Relaxed structures from a DFT study of one NO molecule in amorphous SiO2

They can include metastable forms, forms that only their symmetry keeps from distorting, and reference structures, such as a clean host or a free molecule. Many lattices were held, and may come from another functional. Learned potentials proposed many of the starting structures, and made any amorphous part.

A cell of the film with one added NO (1 N, 73 O and 36 Si atoms, net moment 1 μB), relaxed in r2SCAN+rVV10:
110
Lattice="11.881 -0.0598 -0.2969 -0.0683 11.3876 -0.4657 -0.3172 -0.477 11.2424" pbc="T T T"
O 8.479 9.515 -0.223
O 5.242 3.522 -0.099
Si 10.964 4.709 -0.077
Si 7.268 6.027 -0.081
Si 0.943 2.716 0.189
O 2.07 3.862 0.588
O 8.227 7.113 0.606
O 8.576 0.666 0.881
O 9.839 4.159 0.958
Si 8.827 8.542 1.013
O 11.503 10.766 1.016
O 6.753 5.123 1.147
O 0.166 5.509 1.18
Si 5.915 3.755 1.345
O 10.418 8.383 1.288
O 2.192 0.162 1.439
O 0.375 2.057 1.57
Si 1.687 5.118 1.574
O 2.562 6.483 1.573
O 1.154 8.707 1.646
O 6.743 2.424 1.767
Si 11.628 9.323 1.766
Si 0.773 0.602 2.129
Si 7.886 1.339 2.166
O 8.252 9.153 2.386
Si 9.741 3.685 2.522
O 4.876 4.121 2.531
Si 2.174 7.786 2.49
O 9.113 2.207 2.782
O 3.475 8.623 2.945
O 7.259 0.154 3.114
O 1.7 4.61 3.093
N 4.08 1.184 3.175
O 8.733 4.778 3.153
O 11.139 3.678 3.333
Si 7.253 10.024 3.298
O 5.913 9.104 3.383
O 11.67 9.66 3.379
O 0.87 0.698 3.726
O 4.738 6.533 3.693
O 4.342 0.247 3.816
Si 4.997 4.944 3.926
O 1.39 7.394 3.85
Si 4.71 8.156 3.896
Si 0.647 4.23 4.257
Si 0.379 11.035 4.425
O 6.488 4.923 4.539
Si 8.08 4.83 4.615
O 7.786 10.152 4.811
O 4.01 4.152 4.934
O 1.483 3.141 5.097
O 0.376 5.496 5.237
O 1.745 10.886 5.309
O 8.401 3.472 5.405
O 8.796 6.051 5.395
Si 1.175 6.894 5.363
O 4.52 8.369 5.506
O 11.207 0.193 5.598
Si 2.948 3.288 5.791
O 3.392 1.745 6.108
O 2.621 6.651 6.063
Si 7.863 10.952 6.201
O 0.32 7.939 6.255
O 8.382 1.074 6.357
Si 8.894 2.564 6.615
O 10.522 2.554 6.6
Si 3.759 7.597 6.724
Si 2.377 0.664 6.777
Si 11.406 1.231 6.852
Si 9.301 6.149 6.922
O 6.412 11.015 6.926
O 2.765 4.096 7.165
O 9.851 7.636 7.174
O 8.941 10.244 7.174
O 1.108 1.536 7.323
O 10.547 5.155 7.319
Si 11.426 7.998 7.379
O 2.928 8.646 7.634
O 4.804 6.81 7.687
O 8.04 5.783 7.857
O 11.416 9.51 7.927
O 3.074 -0.081 8.009
O 8.227 3.126 7.992
Si 10.198 10.567 8.145
O 10.84 0.626 8.23
O 5.857 4.473 8.343
Si 3.259 9.985 8.437
Si 7.479 4.435 8.564
Si 11.522 5.396 8.615
Si 2.523 4.131 8.744
O 0.164 6.998 8.753
O 4.828 10.044 8.806
Si 5.986 -0.196 8.922
Si 4.969 5.74 8.907
O 0.952 4.492 9.022
O 5.38 1.299 9.168
O 3.067 2.715 9.336
O 3.476 5.296 9.357
O 7.158 10.92 9.421
O 9.733 10.618 9.684
O 2.341 10.046 9.774
O 10.508 5.244 9.9
Si 4.266 1.975 10.141
O 7.758 4.552 10.155
O 5.779 6.255 10.239
O 11.254 2.898 10.447
O 1.193 1.021 10.547
Si 8.315 10.536 10.451
Si 2.303 -0.015 11.15
O 3.708 0.772 11.081

A cell of the film with one added NO (1 N, 73 O and 36 Si atoms, net moment 1 μB), relaxed in r2SCAN+rVV10:
110
Lattice="11.881 -0.0598 -0.2969 -0.0683 11.3876 -0.4657 -0.3172 -0.477 11.2424" pbc="T T T"
O 4.041 1.255 -0.151
O 8.461 9.526 -0.234
Si 2.642 0.453 -0.081
O 5.236 3.542 -0.114
Si 10.964 4.688 -0.08
Si 7.257 6.034 -0.081
Si 0.964 2.707 0.204
O 2.081 3.87 0.583
O 8.216 7.125 0.598
O 8.594 0.672 0.885
O 9.835 4.149 0.957
Si 8.815 8.555 1.003
O 11.518 10.78 1.028
O 6.746 5.133 1.151
O 0.163 5.506 1.167
Si 5.91 3.762 1.332
O 10.407 8.403 1.274
O 2.219 0.136 1.445
O 0.43 2.057 1.603
Si 1.684 5.122 1.567
O 2.555 6.488 1.573
O 6.742 2.428 1.734
O 1.142 8.706 1.657
Si 11.619 9.331 1.77
Si 0.814 0.591 2.146
Si 7.879 1.345 2.156
O 8.244 9.165 2.378
Si 9.734 3.689 2.525
O 4.865 4.115 2.517
Si 2.167 7.788 2.495
O 9.091 2.219 2.793
O 3.472 8.621 2.943
O 7.243 0.158 3.096
O 1.695 4.613 3.086
O 4.289 1.147 3.188
O 8.744 4.797 3.156
O 11.136 3.672 3.329
Si 7.241 10.032 3.29
O 5.91 9.098 3.374
O 11.652 9.657 3.386
O 0.92 0.67 3.744
O 4.73 6.524 3.692
N 4.302 0.263 3.947
Si 4.99 4.934 3.914
O 1.392 7.394 3.86
Si 4.707 8.149 3.891
Si 0.645 4.225 4.249
Si 0.378 11.022 4.437
O 6.483 4.906 4.52
Si 8.076 4.845 4.612
O 7.778 10.168 4.801
O 4.007 4.132 4.921
O 1.482 3.131 5.082
O 0.377 5.487 5.236
O 8.416 3.499 5.414
O 8.762 6.08 5.396
Si 1.172 6.886 5.369
O 1.721 10.852 5.352
O 4.519 8.361 5.501
O 11.203 0.21 5.589
Si 2.944 3.273 5.782
O 3.38 1.721 6.087
O 2.617 6.646 6.073
Si 7.866 10.968 6.19
O 8.388 1.09 6.345
O 0.31 7.924 6.262
Si 8.899 2.578 6.618
O 10.527 2.565 6.611
Si 3.759 7.594 6.723
Si 2.369 0.65 6.787
Si 11.406 1.237 6.851
Si 9.281 6.162 6.92
O 2.768 4.076 7.157
O 9.836 7.644 7.183
O 8.944 10.256 7.162
O 1.11 1.54 7.322
O 10.53 5.165 7.304
O 6.486 -0.352 7.386
Si 11.415 7.993 7.384
O 2.937 8.65 7.633
O 4.804 6.806 7.684
O 8.028 5.787 7.863
O 11.416 9.508 7.926
O 3.079 -0.076 8.022
O 8.225 3.129 7.995
Si 10.199 10.568 8.139
O 10.848 0.626 8.229
O 5.849 4.469 8.344
Si 3.275 9.985 8.44
Si 7.471 4.436 8.567
Si 11.506 5.384 8.603
Si 2.512 4.122 8.734
O 0.144 6.99 8.762
O 4.846 10.048 8.797
Si 5.993 -0.179 8.916
Si 4.959 5.735 8.904
O 0.938 4.481 8.997
O 5.374 1.31 9.16
O 3.054 2.711 9.336
O 3.461 5.292 9.343
O 9.735 10.615 9.679
O 2.369 10.04 9.783
O 7.234 -0.433 9.884
O 10.494 5.205 9.885
Si 4.262 1.982 10.138
O 7.746 4.555 10.159
O 5.762 6.253 10.239
Si 8.317 10.548 10.447
O 11.262 2.87 10.466
O 1.21 1.009 10.563

A cell of the film with one added NO (1 N, 73 O and 36 Si atoms, net moment 1 μB), relaxed in r2SCAN+rVV10:
110
Lattice="11.881 -0.0598 -0.2969 -0.0683 11.3876 -0.4657 -0.3172 -0.477 11.2424" pbc="T T T"
O 8.472 9.506 -0.292
O 5.281 3.546 -0.169
Si 10.997 4.677 -0.12
Si 7.295 6.003 -0.123
Si 0.999 2.7 0.171
O 5.012 8.863 0.417
O 8.253 7.103 0.545
N 5.24 10.004 0.452
O 2.114 3.865 0.554
O 8.582 0.636 0.879
O 9.869 4.138 0.917
Si 8.82 8.545 0.956
O 11.572 10.771 0.974
O 6.791 5.111 1.12
O 0.194 5.502 1.123
O 10.412 8.418 1.243
Si 5.929 3.755 1.292
O 2.28 0.164 1.443
Si 1.712 5.115 1.538
O 0.451 2.053 1.564
O 2.587 6.479 1.556
O 1.161 8.683 1.626
O 6.726 2.405 1.717
Si 11.642 9.327 1.727
Si 0.848 0.593 2.113
Si 7.876 1.335 2.141
O 8.207 9.147 2.317
Si 9.759 3.682 2.486
O 4.874 4.128 2.465
Si 2.183 7.773 2.477
O 9.094 2.223 2.749
O 3.482 8.608 2.941
O 7.255 0.17 3.116
O 1.708 4.607 3.056
O 8.787 4.804 3.12
O 11.158 3.648 3.295
O 11.671 9.654 3.342
Si 7.26 10.031 3.272
O 5.899 9.147 3.404
O 0.911 0.68 3.712
O 4.788 6.529 3.676
O 1.4 7.38 3.837
Si 5.021 4.929 3.873
Si 4.721 8.152 3.89
Si 0.662 4.212 4.22
Si 0.399 11.013 4.398
O 6.516 4.861 4.47
Si 8.11 4.832 4.573
O 7.847 10.138 4.771
O 4.029 4.134 4.873
O 1.507 3.123 5.049
O 0.384 5.473 5.207
Si 1.178 6.873 5.345
O 1.764 10.839 5.281
O 8.475 3.49 5.372
O 8.77 6.076 5.367
O 4.516 8.353 5.496
O 11.236 0.178 5.577
Si 2.979 3.254 5.73
O 3.417 1.699 6.011
O 2.619 6.63 6.057
O 0.317 7.918 6.234
Si 7.915 10.953 6.154
O 8.433 1.073 6.295
O 10.571 2.542 6.586
Si 8.944 2.561 6.575
Si 2.413 0.631 6.724
Si 3.764 7.571 6.712
Si 11.451 1.215 6.829
Si 9.296 6.149 6.889
O 6.461 11.023 6.875
O 2.813 4.047 7.113
O 8.982 10.255 7.146
O 9.851 7.63 7.162
O 1.157 1.517 7.277
O 10.547 5.149 7.261
Si 11.43 7.979 7.362
O 4.826 6.778 7.649
O 2.952 8.621 7.638
O 8.048 5.764 7.833
O 8.256 3.105 7.949
O 11.434 9.486 7.925
O 3.114 -0.104 7.96
Si 10.232 10.563 8.131
O 10.903 0.611 8.214
O 5.875 4.434 8.299
Si 3.301 9.976 8.407
Si 7.498 4.405 8.528
Si 11.53 5.363 8.556
Si 2.538 4.103 8.686
O 0.169 6.968 8.724
O 4.878 10.039 8.749
Si 6.021 -0.184 8.866
O 0.963 4.46 8.941
Si 4.987 5.701 8.863
O 5.398 1.304 9.102
O 3.079 2.695 9.297
O 3.487 5.27 9.303
O 9.75 10.629 9.665
O 10.522 5.188 9.842
O 2.41 10.049 9.761
O 7.252 -0.428 9.85
Si 4.299 1.982 10.091
O 7.776 4.515 10.12
O 5.802 6.214 10.19
O 11.301 2.862 10.425
Si 8.325 10.541 10.42
O 1.254 0.998 10.543
Si 2.381 -0.02 11.149
O 3.771 0.79 11.059

A cell of the film with one added NO (1 N, 73 O and 36 Si atoms, net moment 1 μB), relaxed in r2SCAN+rVV10:
110
Lattice="11.881 -0.0598 -0.2969 -0.0683 11.3876 -0.4657 -0.3172 -0.477 11.2424" pbc="T T T"
O 8.417 9.54 -0.21
O 4.057 1.265 -0.087
O 5.225 3.561 -0.074
Si 7.253 6.017 -0.058
Si 2.659 0.464 -0.012
Si 10.947 4.675 -0.046
Si 0.959 2.709 0.242
O 2.068 3.879 0.624
O 8.218 7.12 0.595
O 8.579 0.661 0.96
O 9.822 4.125 0.991
Si 8.768 8.564 1.024
O 11.522 10.794 1.055
O 6.759 5.127 1.191
O 0.138 5.501 1.204
O 10.358 8.445 1.323
Si 5.9 3.769 1.376
O 2.233 0.169 1.521
O 0.415 2.068 1.639
Si 1.661 5.126 1.61
O 2.526 6.495 1.625
O 1.103 8.7 1.698
O 6.703 2.417 1.778
Si 11.591 9.35 1.807
Si 0.806 0.609 2.192
Si 7.843 1.343 2.214
O 8.138 9.137 2.389
Si 2.127 7.79 2.547
Si 9.72 3.678 2.565
O 4.865 4.133 2.567
O 9.048 2.226 2.853
O 3.43 8.62 3.003
O 1.67 4.616 3.128
O 7.194 0.165 3.155
O 8.752 4.808 3.193
Si 7.203 10.037 3.34
O 11.124 3.637 3.365
O 11.629 9.678 3.422
O 5.841 9.161 3.494
O 4.735 6.543 3.745
O 0.873 0.703 3.79
O 1.345 7.402 3.91
Si 4.998 4.953 3.965
Si 4.66 8.163 3.963
Si 0.621 4.221 4.29
Si 0.362 11.036 4.478
O 6.496 4.926 4.564
Si 8.092 4.871 4.652
O 7.806 10.169 4.827
O 4.01 4.159 4.972
O 1.48 3.157 5.136
O 0.308 5.488 5.255
O 8.797 6.11 5.42
Si 1.099 6.885 5.411
O 1.729 10.862 5.357
O 8.442 3.544 5.479
O 4.431 8.348 5.571
O 11.204 0.203 5.659
Si 2.952 3.278 5.819
O 3.387 1.719 6.09
O 2.529 6.632 6.14
Si 7.887 10.989 6.206
O 8.412 1.097 6.306
O 0.237 7.921 6.309
Si 8.905 2.574 6.652
O 10.532 2.561 6.679
Si 2.378 0.653 6.8
Si 3.678 7.568 6.788
Si 11.421 1.239 6.911
O 7.007 8.221 6.933
Si 9.29 6.131 6.955
O 2.786 4.059 7.211
O 8.97 10.303 7.191
O 1.126 1.548 7.348
O 10.551 5.152 7.33
O 9.806 7.617 7.297
O 6.516 -0.286 7.416
Si 11.388 7.983 7.458
O 4.716 6.752 7.73
O 2.9 8.64 7.716
O 8.034 5.69 7.856
O 3.067 -0.084 8.041
O 8.191 3.056 8.039
O 11.398 9.494 8.005
N 7.017 8.313 8.094
Si 10.205 10.585 8.2
O 10.894 0.629 8.302
O 5.827 4.44 8.382
Si 3.271 9.994 8.48
Si 7.45 4.378 8.597
Si 11.504 5.37 8.644
Si 2.498 4.097 8.782
O 0.148 6.976 8.814
O 4.854 10.067 8.794
Si 5.994 -0.14 8.94
O 0.926 4.458 9.035
Si 4.929 5.696 8.954
O 5.348 1.336 9.184
O 3.026 2.685 9.39
O 3.442 5.252 9.423
O 9.708 10.633 9.729
O 2.394 10.057 9.845
O 7.214 -0.352 9.945
O 10.48 5.191 9.917
Si 4.253 1.99 10.188
O 7.732 4.527 10.185
O 5.744 6.225 10.275
O 11.256 2.864 10.497
Si 8.287 10.57 10.493
O 1.218 1.005 10.62
